Relaxed structures: Pm-3m NbO(100) on P-3m1 Ta2C(01-11)

3 cells of NbO(100) on 3 of Ta2C(01-11), with [011] along [1-213]; the film is strained by +2.0% and −3.5% in the plane and +0.5% along its normal. The learned potential PET-MAD placed the film on the substrate, for up to three pairs of terminations. DFT then relaxed up to 6 Å on each side of the interface, with the rest of the substrate held and the rest of the film rigid, and the same atoms of each slab alone.

The interface (15 C, 27 Nb, 27 O and 30 Ta atoms), relaxed in r2SCAN+rVV10:
99
Lattice="-1.5513 5.6192 0 -9.3079 0 0 0 0 35.84" pbc="T T F"
Ta -9.306 1.061 6.71
Ta -6.203 1.061 6.71
Ta -3.1 1.061 6.71
C -9.307 5.227 6.668
C -6.204 5.227 6.668
C -3.102 5.227 6.668
Ta -7.757 3.74 6.969
Ta -4.654 3.74 6.969
Ta -1.552 3.74 6.969
Ta -9.308 5.383 8.971
Ta -6.205 5.383 8.971
Ta -3.103 5.383 8.971
C -7.757 3.861 9.088
C -4.654 3.861 9.088
C -1.551 3.861 9.088
Ta -9.309 2.329 9.267
Ta -6.207 2.329 9.267
Ta -3.104 2.329 9.267
Ta -7.757 4.098 11.272
Ta -4.654 4.098 11.272
Ta -1.551 4.098 11.272
C -9.308 2.57 11.46
C -6.205 2.57 11.46
C -3.103 2.57 11.46
Ta -7.757 1.042 11.648
Ta -4.654 1.042 11.648
Ta -1.551 1.042 11.648
Ta -9.315 2.806 13.646
Ta -6.217 2.816 13.619
Ta -3.098 2.807 13.63
C -7.766 1.293 13.837
C -4.658 1.278 13.805
C -1.546 1.271 13.818
Ta -7.781 5.393 13.991
Ta -4.661 5.387 14.017
Ta -1.542 5.366 14.008
Ta -4.696 1.533 15.948
Ta -1.548 1.399 15.986
Ta -7.796 1.507 16.059
C -6.204 0.026 16.183
Ta -6.228 4.139 16.214
C -1.542 5.531 16.206
Ta -3.034 3.975 16.271
Ta -9.251 4.087 16.33
C -4.624 5.563 16.427
Nb -6.22 0.393 18.406
Nb -3.519 1.43 18.516
Nb -7.26 3.016 18.548
O -9.049 4.245 18.513
Nb -1.576 5.392 18.472
Nb -0.885 2.396 18.579
Nb -4.495 4.2 18.56
O -5.384 2.285 19.013
O -1.845 0.425 19.078
O -6.473 0.391 20.685
Nb -8.253 1.367 20.678
O -0.74 2.368 20.739
Nb -2.578 3.295 20.742
Nb -6.203 5.128 20.733
O -1.523 5.136 20.703
O -3.623 1.396 20.75
O -7.245 3.257 20.751
O -4.403 4.178 20.754
Nb -6.447 0.439 22.802
O -1.797 0.452 22.803
Nb -3.613 1.382 22.808
O -5.424 2.319 22.806
Nb -0.774 2.331 22.807
Nb -7.233 3.25 22.823
O -9.039 4.196 22.807
Nb -4.388 4.199 22.812
Nb -1.534 5.14 22.812
O -6.458 0.45 24.931
Nb -8.265 1.387 24.855
O -3.612 1.387 24.926
O -0.769 2.323 24.931
O -7.232 3.261 24.926
Nb -2.577 3.26 24.855
O -4.389 4.196 24.931
Nb -6.197 5.133 24.855
O -1.544 5.133 24.926
O -1.8 0.452 26.95
O -5.42 2.325 26.95
O -9.04 4.198 26.95
Nb -6.448 0.45 27.116
Nb -3.615 1.383 27.145
Nb -0.76 2.323 27.116
Nb -7.234 3.256 27.145
Nb -4.38 4.196 27.116
Nb -1.546 5.129 27.145
Nb -8.261 1.396 29.029
Nb -2.573 3.269 29.029
Nb -6.193 5.142 29.029
O -3.611 1.388 29.147
O -7.231 3.261 29.147
O -1.542 5.134 29.147
O -6.455 0.452 29.173
O -0.766 2.325 29.173
O -4.386 4.198 29.173

The strained slab of Pm-3m NbO(100) alone (27 Nb and 27 O atoms), relaxed in r2SCAN+rVV10:
54
Lattice="-1.5513 5.6192 0 -9.3079 0 0 0 0 25.6" pbc="T T F"
O -5.398 2.321 7.201
O -1.781 0.451 7.257
O -9.015 4.192 7.257
Nb -6.43 0.453 7.805
Nb -0.744 2.32 7.809
Nb -4.366 4.187 7.805
Nb -3.598 1.387 7.869
Nb -7.199 3.252 7.869
Nb -1.52 5.129 7.871
Nb -8.238 1.387 9.748
Nb -2.557 3.256 9.747
Nb -6.173 5.131 9.747
O -6.44 0.432 9.92
O -3.581 1.379 9.922
O -0.745 2.318 9.916
O -7.214 3.262 9.922
O -4.359 4.205 9.92
O -1.519 5.13 9.918
Nb -6.432 0.446 12.013
O -1.777 0.449 11.96
O -5.398 2.321 11.953
Nb -0.743 2.32 12.014
O -9.019 4.194 11.96
Nb -4.362 4.195 12.013
Nb -3.591 1.38 12.052
Nb -7.21 3.255 12.052
Nb -1.522 5.128 12.053
O -6.434 0.446 14.134
Nb -8.242 1.383 14.058
O -3.589 1.384 14.129
O -0.746 2.319 14.134
O -7.209 3.257 14.129
Nb -2.554 3.256 14.058
O -4.366 4.192 14.134
Nb -6.174 5.13 14.058
O -1.52 5.13 14.129
O -1.777 0.448 16.152
O -5.397 2.321 16.152
O -9.017 4.194 16.152
Nb -6.425 0.446 16.319
Nb -3.591 1.379 16.348
Nb -0.737 2.319 16.319
Nb -7.211 3.252 16.348
Nb -4.356 4.192 16.319
Nb -1.523 5.125 16.348
Nb -8.238 1.392 18.232
Nb -2.55 3.265 18.232
Nb -6.169 5.138 18.232
O -6.431 0.448 18.376
O -3.588 1.384 18.35
O -0.743 2.321 18.376
O -7.207 3.257 18.35
O -4.363 4.194 18.376
O -1.519 5.13 18.35
